Relaxed surfaces of FeMnAs (P4/nmm)

Miller indices refer to the conventional cell with roughly a = 3.7 Å, c = 6.0 Å. A slab's termination, or an adsorbate's site, needn't be the most stable one. Unless it was free, the lattice is the bulk crystal's, which may come from another functional.

A (001) slab (4 As, 4 Fe and 4 Mn atoms, net moment 10 μB), relaxed in RPBE:
12
Lattice="3.6941 0 0 0 3.6941 0 0 0 25.0446" pbc="T T F"
Mn 1.847 0 7.848
As 0 1.847 7.887
Fe 0 0 9.79
Fe 1.847 1.847 9.79
As 1.847 0 11.482
Mn 0 1.847 11.993
Mn 1.847 0 13.958
As 0 1.847 14.474
Fe 0 0 16.185
Fe 1.847 1.847 16.185
As 1.847 0 18.049
Mn 0 1.847 18.173

A (001) slab with H added as an adsorbate (16 As, 16 Fe, 1 H and 16 Mn atoms, net moment 38.6 μB), relaxed in RPBE with the first 24 atoms held:
49
Lattice="7.3882 0 0 0 7.3882 0 0 0 25.0446" pbc="T T F"
Mn 1.847 0 6.598
Mn 5.541 0 6.598
As 0 1.847 6.637
As 3.694 1.847 6.637
Mn 1.847 3.694 6.598
Mn 5.541 3.694 6.598
As 0 5.541 6.637
As 3.694 5.541 6.637
Fe 0 0 8.54
Fe 3.694 0 8.54
Fe 1.847 1.847 8.54
Fe 5.541 1.847 8.54
Fe 0 3.694 8.54
Fe 3.694 3.694 8.54
Fe 1.847 5.541 8.54
Fe 5.541 5.541 8.54
As 1.847 0 10.232
As 5.541 0 10.232
As 1.847 3.694 10.232
As 5.541 3.694 10.232
Mn 0 1.847 10.743
Mn 3.694 1.847 10.743
Mn 0 5.541 10.743
Mn 3.694 5.541 10.743
Mn 1.846 0.001 12.708
Mn 5.542 0.001 12.708
Mn 1.846 3.693 12.708
Mn 5.542 3.693 12.708
As 0 1.847 13.23
As 3.694 1.847 13.224
As 0 5.541 13.224
As 3.694 5.541 13.22
Fe 0 0.002 14.928
Fe 3.694 0.001 14.925
Fe 1.845 1.847 14.928
Fe 5.543 1.847 14.928
Fe 0 3.692 14.928
Fe 3.694 3.693 14.925
Fe 1.846 5.541 14.925
Fe 5.542 5.541 14.925
As 1.837 0.01 16.775
As 5.552 0.01 16.775
As 1.837 3.684 16.775
As 5.552 3.684 16.775
Mn 3.694 1.847 16.881
Mn 0 5.541 16.881
Mn 3.694 5.541 16.913
Mn 0 1.847 17.056
H 0 1.847 18.666

A (001) slab with CO added as an adsorbate (16 As, 1 C, 16 Fe, 16 Mn and 1 O atoms, net moment 37.3 μB), relaxed in RPBE with the first 24 atoms held:
50
Lattice="7.3882 0 0 0 7.3882 0 0 0 25.0446" pbc="T T F"
Mn 1.847 0 6.598
Mn 5.541 0 6.598
As 0 1.847 6.637
As 3.694 1.847 6.637
Mn 1.847 3.694 6.598
Mn 5.541 3.694 6.598
As 0 5.541 6.637
As 3.694 5.541 6.637
Fe 0 0 8.54
Fe 3.694 0 8.54
Fe 1.847 1.847 8.54
Fe 5.541 1.847 8.54
Fe 0 3.694 8.54
Fe 3.694 3.694 8.54
Fe 1.847 5.541 8.54
Fe 5.541 5.541 8.54
As 1.847 0 10.232
As 5.541 0 10.232
As 1.847 3.694 10.232
As 5.541 3.694 10.232
Mn 0 1.847 10.743
Mn 3.694 1.847 10.743
Mn 0 5.541 10.743
Mn 3.694 5.541 10.743
Mn 1.846 0.004 12.708
Mn 5.548 0.004 12.708
Mn 1.846 3.69 12.708
Mn 5.548 3.69 12.708
As 0.003 1.847 13.237
As 3.697 1.847 13.224
As 0.003 5.541 13.224
As 3.697 5.541 13.205
Fe 1.851 1.847 14.941
Fe 5.544 1.847 14.941
Fe 0.004 3.695 14.941
Fe 3.697 3.701 14.916
Fe 1.857 5.541 14.916
Fe 5.538 5.541 14.917
Fe 0.004 7.387 14.941
Fe 3.697 7.381 14.916
As 1.836 0.014 16.786
As 5.56 0.015 16.786
As 1.836 3.68 16.786
As 5.56 3.68 16.786
Mn 0.005 1.847 16.915
Mn 3.698 1.847 16.924
Mn 0.004 5.541 16.924
Mn 3.698 5.541 16.905
C 0.007 1.847 18.746
O 0.01 1.847 19.913

A (001) slab (16 As, 16 Fe and 16 Mn atoms, net moment 39.4 μB), relaxed in RPBE with the first 24 atoms held:
48
Lattice="7.3882 0 0 0 7.3882 0 0 0 25.0446" pbc="T T F"
Mn 1.847 0 6.598
Mn 5.541 0 6.598
As 0 1.847 6.637
As 3.694 1.847 6.637
Mn 1.847 3.694 6.598
Mn 5.541 3.694 6.598
As 0 5.541 6.637
As 3.694 5.541 6.637
Fe 0 0 8.54
Fe 3.694 0 8.54
Fe 1.847 1.847 8.54
Fe 5.541 1.847 8.54
Fe 0 3.694 8.54
Fe 3.694 3.694 8.54
Fe 1.847 5.541 8.54
Fe 5.541 5.541 8.54
As 1.847 0 10.232
As 5.541 0 10.232
As 1.847 3.694 10.232
As 5.541 3.694 10.232
Mn 0 1.847 10.743
Mn 3.694 1.847 10.743
Mn 0 5.541 10.743
Mn 3.694 5.541 10.743
Mn 1.855 -0.001 12.712
Mn 1.855 3.695 12.712
Mn 5.548 3.695 12.712
Mn 5.548 7.387 12.712
As 0.008 1.847 13.224
As 3.702 1.847 13.224
As 0.008 5.541 13.224
As 3.702 5.541 13.224
Fe 0.009 -0.001 14.933
Fe 3.703 -0.001 14.933
Fe 1.856 1.847 14.933
Fe 5.549 1.847 14.933
Fe 0.009 3.695 14.933
Fe 3.703 3.695 14.933
Fe 1.856 5.541 14.933
Fe 5.549 5.541 14.933
As 1.856 0 16.797
As 5.549 0 16.797
As 1.856 3.695 16.797
As 5.549 3.695 16.797
Mn 0.009 1.847 16.911
Mn 3.703 1.847 16.914
Mn 0.009 5.541 16.914
Mn 3.703 5.541 16.914
